Relaxed surfaces of Ba3ScTe5 (P63/mcm)

Miller indices refer to the conventional cell with roughly a = 10.3 Å, c = 6.8 Å. A slab's termination, or an adsorbate's site, needn't be the most stable one. Unless it was free, the lattice is the bulk crystal's, which may come from another functional.

A (10-10) slab (12 Ba, 4 Sc and 20 Te atoms), relaxed in r2SCAN+rVV10:
36
Lattice="6.9226 0 0 0 10.1376 0 0 0 31.3915" pbc="T T F"
Ba 5.192 2.856 8.123
Ba 1.731 7.282 8.123
Te 0 0 8.356
Te 3.461 0 8.356
Te 1.731 3.957 9.143
Te 5.192 6.181 9.143
Ba 1.731 1.149 11.242
Ba 5.192 8.988 11.242
Sc 0 5.069 11.294
Sc 3.461 5.069 11.294
Te 5.192 2.653 11.394
Te 1.731 7.485 11.394
Te 1.731 3.869 13.347
Te 5.192 6.268 13.347
Te 0 0 14.215
Te 3.461 0 14.215
Ba 5.192 3.118 14.757
Ba 1.731 7.02 14.757
Ba 1.731 1.951 16.635
Ba 5.192 8.187 16.635
Te 0 5.069 17.177
Te 3.461 5.069 17.177
Te 5.192 1.2 18.044
Te 1.731 8.938 18.044
Te 1.731 2.416 19.997
Te 5.192 7.721 19.997
Sc 0 0 20.098
Sc 3.461 0 20.098
Ba 5.192 3.92 20.149
Ba 1.731 6.218 20.149
Te 5.192 1.112 22.248
Te 1.731 9.026 22.248
Te 0 5.069 23.036
Te 3.461 5.069 23.036
Ba 1.731 2.213 23.269
Ba 5.192 7.925 23.269

A (11-20) slab (18 Ba, 6 Sc and 30 Te atoms), relaxed in r2SCAN+rVV10:
54
Lattice="6.9226 0 0 0 17.5588 0 0 0 30.7283" pbc="T T F"
Te 1.731 0 7.927
Ba 1.731 3.389 8.6
Ba 1.731 14.17 8.6
Te 5.192 2.076 9.006
Te 5.192 15.482 9.006
Ba 1.731 8.779 9.446
Sc 3.515 0 10.181
Sc 6.869 0 10.181
Te 3.512 5.978 10.167
Te 6.872 5.978 10.167
Te 3.512 11.581 10.167
Te 6.872 11.581 10.167
Te 1.731 2.067 11.571
Ba 5.192 8.779 11.596
Te 1.731 15.492 11.571
Ba 5.192 3.39 12.187
Ba 5.192 14.168 12.187
Te 5.192 0 12.663
Te 1.731 8.779 12.974
Ba 1.731 5.353 13.325
Ba 1.731 12.206 13.325
Te 5.192 6.675 14.219
Te 5.192 10.883 14.219
Ba 1.731 0 14.273
Te 0 2.967 15.364
Te 3.461 2.967 15.364
Sc 0 8.779 15.364
Sc 3.461 8.779 15.364
Te 0 14.591 15.364
Te 3.461 14.591 15.364
Ba 5.192 0 16.456
Te 1.731 6.675 16.509
Te 1.731 10.883 16.509
Ba 5.192 5.353 17.403
Ba 5.192 12.206 17.403
Te 5.192 8.779 17.755
Te 1.731 0 18.066
Ba 1.731 3.39 18.541
Ba 1.731 14.168 18.541
Ba 1.731 8.779 19.133
Te 5.192 2.067 19.157
Te 5.192 15.492 19.157
Sc 0.054 0 20.547
Sc 3.408 0 20.547
Te 0.051 5.978 20.561
Te 3.411 5.978 20.561
Te 0.051 11.581 20.561
Te 3.411 11.581 20.561
Ba 5.192 8.779 21.282
Te 1.731 2.076 21.722
Te 1.731 15.482 21.722
Ba 5.192 3.389 22.128
Ba 5.192 14.17 22.128
Te 5.192 0 22.801

A (21-30) slab (24 Ba, 8 Sc and 40 Te atoms), relaxed in r2SCAN+rVV10:
72
Lattice="6.9226 0 0 0 26.8215 0 0 0 30.9043" pbc="T T F"
Ba 1.731 22.048 8.136
Te 1.731 18.585 8.182
Te 5.192 20.809 8.813
Te 0.015 24.826 9.241
Te 3.446 24.826 9.241
Ba 1.731 15.452 9.511
Te 5.192 16.764 9.679
Ba 5.192 0.788 9.918
Sc 3.513 19.053 10.393
Sc 6.871 19.053 10.393
Te 1.731 1.606 11.239
Te 1.731 21.316 11.324
Ba 1.731 5.086 11.409
Ba 1.731 10.409 11.425
Te 3.516 13.243 11.592
Te 6.868 13.243 11.592
Ba 5.192 22.76 11.641
Te 5.192 3.729 11.972
Te 1.731 17.289 12.184
Ba 1.731 24.974 12.328
Te 3.514 7.783 12.617
Te 6.87 7.783 12.617
Te 5.192 19.556 12.829
Te 5.192 26.454 12.983
Ba 5.192 16.175 13.058
Ba 5.192 10.829 13.503
Sc 3.464 1.923 13.61
Sc 6.92 1.923 13.61
Ba 1.731 19.88 14.392
Te 1.731 4.266 14.53
Ba 1.731 14.476 14.561
Te 0.006 23.042 14.83
Te 3.456 23.042 14.83
Te 1.731 11.021 14.928
Ba 5.192 5.635 14.975
Te 1.731 0.119 15.146
Te 5.192 13.292 15.759
Ba 1.731 7.776 15.93
Te 5.192 2.39 15.976
Te 3.467 17.19 16.074
Te 6.917 17.19 16.074
Ba 5.192 25.756 16.343
Te 5.192 9.145 16.374
Ba 5.192 20.352 16.512
Sc 0.003 11.488 17.294
Sc 3.459 11.488 17.294
Ba 1.731 2.581 17.401
Ba 1.731 24.057 17.847
Te 1.731 13.779 17.921
Te 1.731 20.676 18.075
Te 0.053 5.628 18.287
Te 3.408 5.628 18.287
Ba 5.192 15.258 18.576
Te 5.192 22.944 18.72
Te 1.731 9.682 18.932
Te 0.055 0.168 19.312
Te 3.407 0.168 19.312
Ba 1.731 17.472 19.263
Ba 5.192 3.002 19.479
Ba 5.192 8.324 19.495
Te 5.192 18.916 19.58
Te 5.192 11.805 19.665
Sc 0.051 21.179 20.512
Sc 3.41 21.179 20.512
Ba 1.731 12.622 20.986
Te 1.731 23.468 21.225
Ba 5.192 24.78 21.393
Te 3.476 15.406 21.663
Te 6.908 15.406 21.663
Te 1.731 19.423 22.091
Te 5.192 21.647 22.722
Ba 5.192 18.184 22.769

A (10-11) slab (24 Ba, 8 Sc and 40 Te atoms), relaxed in r2SCAN+rVV10 with the first 24 atoms held:
72
Lattice="10.1376 0 0 0 22.3606 0 0 0 26.6719" pbc="T T F"
Te 8.94 1.586 11.902
Te 3.871 12.766 11.902
Sc 0 4.286 11.977
Sc 5.069 15.467 11.977
Te 1.198 6.987 12.052
Te 6.266 18.167 12.052
Ba 1.966 0.54 12.727
Ba 7.035 11.72 12.727
Te 5.069 8.727 12.883
Te 0 19.908 12.883
Ba 3.933 5.358 13.336
Te 7.742 5.358 13.336
Te 2.673 16.538 13.336
Ba 9.002 16.538 13.336
Te 5.069 1.988 13.789
Te 0 13.169 13.789
Ba 1.966 10.176 13.945
Ba 7.035 21.356 13.945
Te 1.198 3.729 14.62
Te 6.266 14.909 14.62
Sc 0 6.429 14.695
Sc 5.069 17.61 14.695
Te 8.94 9.13 14.77
Te 3.871 20.31 14.77
Te 7.57 1.437 7.945
Ba 4.23 0.615 8.128
Te 5.344 19.908 8.209
Te 0.364 9.289 8.573
Ba 1.866 6.107 8.752
Ba 7.021 17.159 8.754
Te 6.385 10.825 8.971
Te 1.21 21.91 9.135
Te 3.952 15.686 9.151
Sc 9.952 2.026 9.321
Te 9.03 4.812 9.33
Sc 5.356 13.227 9.561
Te 4.996 6.415 9.725
Ba 8.141 21.015 9.957
Ba 3.475 9.564 10.096
Te 10.052 17.886 10.279
Te 2.386 3.199 10.443
Ba 6.24 3.353 10.601
Ba 7.974 7.925 10.718
Ba 1.083 14.368 10.74
Te 7.592 14.442 10.67
Ba 3.107 19.149 10.756
Te 0.152 10.911 10.925
Te 5.104 0.062 11.396
Te 0.035 21.834 15.276
Te 5.221 10.985 15.747
Ba 8.175 2.747 15.916
Ba 6.152 7.528 15.932
Te 2.523 7.454 16.002
Ba 2.905 13.971 15.954
Ba 1.172 18.544 16.071
Te 7.455 18.697 16.229
Te 4.983 4.01 16.393
Ba 8.543 12.332 16.576
Ba 3.072 0.881 16.715
Te 10.065 15.481 16.947
Sc 0.287 8.669 17.111
Te 3.961 17.084 17.342
Sc 4.883 19.87 17.351
Te 9.021 6.21 17.521
Te 6.279 22.346 17.537
Te 1.317 11.071 17.701
Ba 1.952 4.737 17.918
Ba 6.935 15.789 17.92
Te 5.433 12.607 18.099
Te 0.276 1.988 18.463
Ba 9.299 21.281 18.544
Te 2.502 20.459 18.727
